Relaxed surfaces of CrTaTiO6 (Pc)

Miller indices refer to the conventional cell with roughly a = 6.7 Å, b = 5.6 Å, c = 10.4 Å, beta = 104.4°. A slab's termination, or an adsorbate's site, needn't be the most stable one. Unless it was free, the lattice is the bulk crystal's, which may come from another functional.

A (11-2) slab with NH3 added as an adsorbate (12 Cr, 3 H, 1 N, 72 O, 12 Ta and 12 Ti atoms, net moment 36 μB), relaxed in r2SCAN+U with the first 36 atoms held:
112
Lattice="8.7615 0 0 -0.1562 12.3469 0 0 0 24.454" pbc="T T F"
O 0.461 8.478 6.203
O 5.248 8.922 6.241
O 3.513 0.232 6.302
O 8.207 0.769 6.282
O 6.352 4.373 6.323
O 2.347 4.91 6.298
O 1.085 11.028 6.925
O 5.921 11.676 6.937
O 4.035 2.756 6.96
O 0.139 3.482 6.97
Ti 7.773 5.141 7.02
O 6.959 6.854 6.983
Cr 5.042 7.208 7.035
O 3.055 7.571 6.983
Ti 7.957 11.563 7.031
Cr 5.063 0.997 7.054
Ta 2.074 3.285 7.119
Ta 1.897 9.192 7.074
Ta 5.413 9.988 7.742
O 3.442 10.357 7.724
O 1.564 1.456 7.771
O 6.436 2.166 7.842
O 4.453 5.509 7.827
O 0.58 6.254 7.798
O 7.362 9.712 7.78
Ti 2.481 12.191 7.783
Cr 8.266 7.947 7.898
Cr 8.361 1.822 7.964
Ta 5.332 3.787 7.994
Ti 2.424 6.052 7.977
O 8.105 0.002 8.71
O 4.205 0.655 8.693
O 2.237 4.129 8.739
O 7.046 4.717 8.712
O 5.122 8.162 8.666
O 1.156 8.806 8.698
O 2.809 6.729 9.746
O 7.608 7.354 9.734
O 5.662 10.81 9.698
O 1.783 11.459 9.716
O 8.684 2.636 9.754
O 4.743 3.285 9.773
Ti 4.399 7.694 10.372
Ti 4.57 1.432 10.508
Cr 1.53 3.504 10.541
Ta 7.275 5.563 10.549
O 3.414 9.289 10.539
Cr 1.488 9.652 10.491
O 8.268 10.022 10.55
Ta 7.211 11.671 10.486
O 6.415 1.118 10.561
O 2.497 1.775 10.556
O 0.504 5.24 10.608
O 5.353 5.933 10.61
Ta 2 0.108 11.344
O 0.048 0.439 11.346
O 0.92 7.973 11.343
O 5.798 8.681 11.339
Ti 7.944 2.311 11.399
O 6.795 3.892 11.412
O 2.89 4.615 11.43
Ti 7.677 8.357 11.365
Cr 4.771 10.386 11.426
O 3.83 12.15 11.356
Cr 4.793 4.215 11.52
Ta 1.874 6.287 11.611
O 4.488 2.391 12.222
O 0.608 3.078 12.212
O 7.446 6.6 12.206
O 1.568 10.635 12.209
O 6.391 11.301 12.19
O 3.498 7.235 12.258
O 2.259 0.93 13.228
O 7.129 1.566 13.17
O 8.041 9.212 13.161
O 4.069 9.855 13.207
O 5.148 5.096 13.26
O 1.214 5.798 13.334
Ti 0.976 10.219 13.996
Cr 6.699 12.096 14.022
Ta 3.816 1.838 14.125
Cr 6.764 5.952 14.101
Ta 3.765 7.994 14.106
O -0.141 11.747 14.084
O 4.908 0.174 14.178
O 2.895 3.606 14.225
O 7.75 4.259 14.23
O 5.707 7.692 14.21
O 1.82 8.439 14.171
Ti 0.983 4.042 14.325
Ta 7.206 2.419 14.792
Ta 7.281 8.871 14.797
Ti 4.161 10.771 14.767
Cr 1.372 0.565 14.871
Ti 4.422 4.788 14.86
O 2.25 11.197 14.94
O 0.424 2.298 14.989
O 5.274 2.911 14.999
O 3.263 6.4 15.042
O 6.107 10.46 14.971
Cr 1.243 6.742 15.093
O 8.053 7.083 15.058
O 3.932 9.169 15.646
O 7.074 0.814 15.691
O 2.911 1.344 15.666
O 5.805 5.44 15.714
O -0.065 9.626 15.683
O 1.075 4.976 15.79
H 0.914 8.489 16.917
N 1.454 7.622 16.956
H 2.422 7.866 17.139
H 1.111 7.022 17.697

A (11-2) slab with NH3 added as an adsorbate (12 Cr, 3 H, 1 N, 72 O, 12 Ta and 12 Ti atoms, net moment 36 μB), relaxed in r2SCAN+U with the first 36 atoms held:
112
Lattice="8.7615 0 0 -0.1562 12.3469 0 0 0 24.454" pbc="T T F"
O 7.1 0.765 6.23
O 5.817 5.429 6.221
O 0.036 9.569 6.203
O 2.973 1.335 6.296
O 1.101 4.95 6.252
O 3.978 9.122 6.303
O 0.453 2.263 6.928
O 5.302 2.893 6.916
O 3.26 6.384 6.904
O 8.094 7.04 6.888
O 6.16 10.43 6.932
Cr 1.429 0.543 7.027
Ti 4.423 4.772 7.046
Cr 1.253 6.671 6.96
Ta 7.342 8.853 6.99
O 2.304 11.178 6.985
Ta 7.232 2.391 7.087
Ti 4.201 10.736 7.122
O 2.926 3.577 7.741
Ti 1.007 3.948 7.71
O 7.752 4.211 7.712
O 5.757 7.679 7.726
O 4.952 0.138 7.77
Cr 6.778 5.921 7.84
O 1.852 8.41 7.78
O -0.089 11.707 7.827
Ta 3.891 1.821 7.851
Ta 3.819 7.961 7.853
Ti 1.049 10.204 7.949
Cr 6.742 12.06 7.92
O 5.148 5.097 8.649
O 1.208 5.786 8.625
O 2.281 0.91 8.685
O 7.152 1.541 8.723
O 8.065 9.214 8.676
O 4.093 9.837 8.699
O 4.523 2.393 9.729
O 0.621 3.071 9.701
O 7.469 6.607 9.687
O 3.526 7.219 9.705
O 1.62 10.64 9.721
O 6.402 11.275 9.732
Cr 4.818 4.213 10.414
Ta 1.902 6.289 10.366
Ti 7.936 2.305 10.527
O 6.821 3.896 10.516
O 2.908 4.603 10.497
Ti 7.7 8.403 10.472
Cr 4.778 10.38 10.495
Ta 2.016 0.116 10.574
O 0.066 0.433 10.574
O 0.935 7.977 10.559
O 5.818 8.677 10.58
O 3.858 12.159 10.581
O 0.519 5.232 11.318
Ta 7.293 5.613 11.332
O 5.369 5.939 11.311
O 8.291 10.024 11.341
O 6.439 1.114 11.356
O 2.526 1.782 11.372
Cr 1.539 3.493 11.368
O 3.432 9.287 11.389
Cr 1.51 9.662 11.41
Ta 7.206 11.664 11.416
Ti 4.58 1.43 11.458
Ti 4.416 7.692 11.549
O 8.699 2.61 12.174
O 4.8 3.293 12.187
O 2.828 6.719 12.199
O 7.639 7.367 12.163
O 5.694 10.795 12.248
O 1.814 11.459 12.2
O 2.259 4.118 13.14
O 4.237 0.669 13.236
O 7.08 4.738 13.178
O 1.18 8.81 13.17
O 7.976 12.328 13.191
O 5.132 8.164 13.259
Cr 8.409 1.784 14
Ta 5.419 3.782 13.975
Ti 2.484 6.025 14.014
Cr 8.309 7.931 14.015
O 6.495 2.152 14.098
O 4.486 5.499 14.109
O 0.622 6.245 14.128
O 1.615 1.432 14.158
O 7.409 9.685 14.158
Ta 5.46 9.962 14.249
O 3.504 10.351 14.228
Ti 2.601 12.198 14.166
Ta 2.119 3.252 14.742
Ti 7.845 5.145 14.821
Ta 1.923 9.191 14.791
Ti 8.02 11.52 14.825
O 7.006 6.845 14.934
Cr 5.089 7.191 14.878
O 3.096 7.569 14.941
Cr 5.131 1.021 14.989
O 4.071 2.774 14.977
O 0.187 3.458 14.964
O 1.139 11.01 14.965
O 5.978 11.648 15.02
O 6.43 4.369 15.61
O 2.38 4.887 15.601
O 3.542 0.222 15.683
O 8.296 0.711 15.663
O 0.518 8.462 15.698
O 5.304 8.88 15.732
H 6.893 1.248 16.787
N 5.907 1.518 16.846
H 5.867 2.521 17.003
H 5.444 1.035 17.605

A (11-2) slab with NH3 added as an adsorbate (12 Cr, 3 H, 1 N, 72 O, 12 Ta and 12 Ti atoms, net moment 36 μB), relaxed in r2SCAN+U with the first 36 atoms held:
112
Lattice="8.7615 0 0 -0.1562 12.3469 0 0 0 24.454" pbc="T T F"
O 0.461 8.478 6.203
O 5.248 8.922 6.241
O 3.513 0.232 6.302
O 8.207 0.769 6.282
O 6.352 4.373 6.323
O 2.347 4.91 6.298
O 1.085 11.028 6.925
O 5.921 11.676 6.937
O 4.035 2.756 6.96
O 0.139 3.482 6.97
Ti 7.773 5.141 7.02
O 6.959 6.854 6.983
Cr 5.042 7.208 7.035
O 3.055 7.571 6.983
Ti 7.957 11.563 7.031
Cr 5.063 0.997 7.054
Ta 2.074 3.285 7.119
Ta 1.897 9.192 7.074
Ta 5.413 9.988 7.742
O 3.442 10.357 7.724
O 1.564 1.456 7.771
O 6.436 2.166 7.842
O 4.453 5.509 7.827
O 0.58 6.254 7.798
O 7.362 9.712 7.78
Ti 2.481 12.191 7.783
Cr 8.266 7.947 7.898
Cr 8.361 1.822 7.964
Ta 5.332 3.787 7.994
Ti 2.424 6.052 7.977
O 8.105 0.002 8.71
O 4.205 0.655 8.693
O 2.237 4.129 8.739
O 7.046 4.717 8.712
O 5.122 8.162 8.666
O 1.156 8.806 8.698
O 2.807 6.738 9.744
O 7.618 7.36 9.732
O 5.662 10.812 9.699
O 1.778 11.452 9.715
O 8.685 2.634 9.755
O 4.738 3.279 9.768
Ti 4.451 7.723 10.388
Ti 4.557 1.415 10.502
Cr 1.529 3.489 10.549
Ta 7.288 5.664 10.5
O 3.413 9.286 10.542
Cr 1.476 9.645 10.501
Ta 7.224 11.664 10.486
O 6.408 1.124 10.568
O 2.497 1.764 10.568
O 0.513 5.239 10.601
O 5.348 5.94 10.607
O 8.262 10.018 10.586
Ta 1.975 0.082 11.35
O 0.042 0.447 11.351
Ti 7.9 2.354 11.384
O 6.796 3.913 11.389
O 2.902 4.605 11.42
O 0.906 7.972 11.376
O 5.799 8.682 11.359
Cr 4.771 10.393 11.424
O 3.824 12.147 11.361
Cr 4.816 4.212 11.492
Ta 1.901 6.292 11.524
Ti 7.702 8.439 11.631
O 4.495 2.401 12.229
O 0.599 3.094 12.224
O 7.446 6.583 12.236
O 3.516 7.227 12.247
O 1.545 10.633 12.219
O 6.388 11.304 12.186
O 2.269 0.951 13.223
O 7.123 1.568 13.172
O 4.068 9.847 13.199
O 5.146 5.098 13.262
O 1.239 5.775 13.291
O 7.999 9.18 13.275
Ti 0.849 10.13 14.012
Cr 6.703 12.074 14.015
Ta 3.848 1.799 14.096
Cr 6.805 5.994 14.052
Ta 3.815 8.002 14.063
O -0.147 11.737 14.118
O 4.914 0.17 14.168
O 2.925 3.646 14.207
O 7.734 4.265 14.222
O 5.745 7.689 14.172
O 1.855 8.412 14.16
Ti 0.935 4.016 14.266
Ta 7.203 2.405 14.796
Ti 4.329 4.753 14.774
Ti 4.113 10.765 14.767
Cr 1.392 0.538 14.858
Cr 1.237 6.709 14.928
O 2.242 11.177 14.901
O 0.42 2.291 14.976
O 5.27 2.964 14.997
O 3.294 6.383 15.027
O 8.112 7.063 14.991
O 6.13 10.467 14.958
Ta 7.147 8.818 15.293
O 2.921 1.367 15.641
O 3.97 9.161 15.627
O 7.041 0.816 15.698
O 1.077 4.993 15.711
O -0.001 9.567 15.712
O 5.848 5.489 15.781
H 5.87 6.282 16.352
N 6.37 8.244 17.043
H 5.424 8.508 17.291
H 6.914 8.039 17.871

A (11-2) slab with NH3 added as an adsorbate (12 Cr, 3 H, 1 N, 72 O, 12 Ta and 12 Ti atoms, net moment 36 μB), relaxed in r2SCAN+U with the first 36 atoms held:
112
Lattice="8.7615 0 0 -0.1562 12.3469 0 0 0 24.454" pbc="T T F"
O 0.461 8.478 6.203
O 5.248 8.922 6.241
O 3.513 0.232 6.302
O 8.207 0.769 6.282
O 6.352 4.373 6.323
O 2.347 4.91 6.298
O 1.085 11.028 6.925
O 5.921 11.676 6.937
O 4.035 2.756 6.96
O 0.139 3.482 6.97
Ti 7.773 5.141 7.02
O 6.959 6.854 6.983
Cr 5.042 7.208 7.035
O 3.055 7.571 6.983
Ti 7.957 11.563 7.031
Cr 5.063 0.997 7.054
Ta 2.074 3.285 7.119
Ta 1.897 9.192 7.074
Ta 5.413 9.988 7.742
O 3.442 10.357 7.724
O 1.564 1.456 7.771
O 6.436 2.166 7.842
O 4.453 5.509 7.827
O 0.58 6.254 7.798
O 7.362 9.712 7.78
Ti 2.481 12.191 7.783
Cr 8.266 7.947 7.898
Cr 8.361 1.822 7.964
Ta 5.332 3.787 7.994
Ti 2.424 6.052 7.977
O 8.105 0.002 8.71
O 4.205 0.655 8.693
O 2.237 4.129 8.739
O 7.046 4.717 8.712
O 5.122 8.162 8.666
O 1.156 8.806 8.698
O 2.809 6.732 9.747
O 7.609 7.355 9.734
O 5.662 10.809 9.699
O 1.786 11.465 9.726
O 8.682 2.635 9.758
O 4.743 3.286 9.769
Ti 4.422 7.707 10.384
Ti 4.566 1.434 10.517
Cr 1.526 3.502 10.543
Ta 7.276 5.563 10.548
O 3.416 9.29 10.538
Cr 1.491 9.662 10.489
Ta 7.211 11.672 10.485
O 6.418 1.119 10.563
O 2.495 1.776 10.557
O 0.505 5.242 10.607
O 5.352 5.935 10.606
O 8.269 10.023 10.551
O 0.045 0.439 11.349
O 0.917 7.974 11.341
O 5.801 8.683 11.34
Ta 1.997 0.118 11.367
Ti 7.937 2.307 11.398
O 6.794 3.891 11.41
O 2.889 4.609 11.424
Ti 7.691 8.356 11.367
Cr 4.77 10.389 11.428
O 3.831 12.151 11.36
Cr 4.793 4.211 11.514
Ta 1.903 6.299 11.571
O 4.492 2.394 12.212
O 0.604 3.081 12.223
O 7.44 6.6 12.204
O 1.568 10.631 12.21
O 6.395 11.297 12.191
O 3.501 7.235 12.258
O 2.244 0.916 13.237
O 7.13 1.553 13.168
O 8.04 9.207 13.169
O 4.072 9.841 13.204
O 5.12 5.098 13.251
O 1.208 5.778 13.306
Ti 0.979 10.223 13.994
Cr 6.696 12.088 14.02
Ta 3.769 1.801 14.115
Cr 6.739 5.943 14.085
Ta 3.768 7.99 14.133
O -0.144 11.73 14.108
O 4.903 0.162 14.152
O 2.864 3.584 14.214
O 7.723 4.243 14.202
O 5.711 7.684 14.218
O 1.814 8.423 14.165
Ti 0.961 3.985 14.305
Ta 7.166 2.426 14.779
Ta 7.295 8.862 14.811
Ti 4.166 10.766 14.757
Ti 4.397 4.772 14.852
O 2.271 11.172 14.939
Cr 1.356 0.522 15.016
O 0.384 2.291 15.037
O 5.246 2.913 14.97
O 3.224 6.39 15.041
Cr 1.21 6.697 14.955
O 8.058 7.054 15.018
O 6.121 10.453 14.977
O 3.948 9.163 15.639
O 6.994 0.825 15.705
O 2.948 1.346 15.704
O 1.046 4.991 15.736
O 5.779 5.43 15.697
O -0.037 9.582 15.695
H 8.402 0.265 16.864
N 0.469 12.335 16.868
H 0.507 11.321 16.956
H 1.125 0.424 17.632

A (11-2) slab (12 Cr, 72 O, 12 Ta and 12 Ti atoms, net moment 36 μB), relaxed in r2SCAN+U with the first 36 atoms held:
108
Lattice="8.7615 0 0 -0.1562 12.3469 0 0 0 24.454" pbc="T T F"
O 0.461 8.478 6.203
O 5.248 8.922 6.241
O 3.513 0.232 6.302
O 8.207 0.769 6.282
O 6.352 4.373 6.323
O 2.347 4.91 6.298
O 1.085 11.028 6.925
O 5.921 11.676 6.937
O 4.035 2.756 6.96
O 0.139 3.482 6.97
Ti 7.773 5.141 7.02
O 6.959 6.854 6.983
Cr 5.042 7.208 7.035
O 3.055 7.571 6.983
Ti 7.957 11.563 7.031
Cr 5.063 0.997 7.054
Ta 2.074 3.285 7.119
Ta 1.897 9.192 7.074
Ta 5.413 9.988 7.742
O 3.442 10.357 7.724
O 1.564 1.456 7.771
O 6.436 2.166 7.842
O 4.453 5.509 7.827
O 0.58 6.254 7.798
O 7.362 9.712 7.78
Ti 2.481 12.191 7.783
Cr 8.266 7.947 7.898
Cr 8.361 1.822 7.964
Ta 5.332 3.787 7.994
Ti 2.424 6.052 7.977
O 8.105 0.002 8.71
O 4.205 0.655 8.693
O 2.237 4.129 8.739
O 7.046 4.717 8.712
O 5.122 8.162 8.666
O 1.156 8.806 8.698
O 2.81 6.732 9.747
O 7.607 7.355 9.734
O 5.661 10.811 9.699
O 1.784 11.46 9.717
O 8.68 2.634 9.759
O 4.744 3.285 9.772
Ti 4.425 7.707 10.385
Ti 4.565 1.433 10.512
Cr 1.527 3.499 10.543
Ta 7.278 5.564 10.547
O 3.416 9.289 10.54
Cr 1.489 9.656 10.493
Ta 7.209 11.673 10.488
O 6.415 1.121 10.565
O 2.495 1.773 10.56
O 0.507 5.242 10.608
O 5.352 5.933 10.61
O 8.269 10.023 10.55
O 0.046 0.441 11.35
O 0.916 7.973 11.341
O 5.801 8.684 11.341
Ta 1.997 0.101 11.353
Ti 7.937 2.311 11.404
O 6.794 3.893 11.411
O 2.89 4.608 11.425
Ti 7.691 8.357 11.37
Cr 4.77 10.391 11.43
O 3.83 12.151 11.359
Cr 4.794 4.213 11.521
Ta 1.907 6.299 11.568
O 4.49 2.39 12.222
O 0.607 3.084 12.22
O 7.443 6.599 12.203
O 1.565 10.634 12.21
O 6.392 11.302 12.19
O 3.505 7.236 12.255
O 2.254 0.93 13.232
O 7.131 1.567 13.178
O 8.03 9.208 13.165
O 4.072 9.856 13.209
O 5.129 5.089 13.262
O 1.216 5.79 13.309
Ti 0.977 10.212 14.019
Cr 6.706 12.093 14.025
Ta 3.816 1.834 14.127
Cr 6.752 5.939 14.086
Ta 3.777 8 14.126
O -0.136 11.741 14.095
O 4.915 0.175 14.173
O 2.886 3.598 14.217
O 7.742 4.245 14.213
O 5.712 7.68 14.207
O 1.821 8.424 14.154
Ti 0.973 4.005 14.3
Ta 7.192 2.416 14.805
Ta 7.291 8.866 14.812
Ti 4.167 10.776 14.769
Cr 1.376 0.559 14.881
Ti 4.405 4.792 14.87
O 2.261 11.199 14.934
O 0.419 2.291 14.998
O 5.265 2.912 15.005
O 3.234 6.404 15.043
Cr 1.217 6.708 14.961
O 8.064 7.059 15.016
O 6.121 10.454 14.971
O 3.945 9.173 15.636
O 7.072 0.805 15.692
O 2.915 1.342 15.667
O 1.061 4.999 15.736
O 5.797 5.44 15.702
O -0.022 9.583 15.658
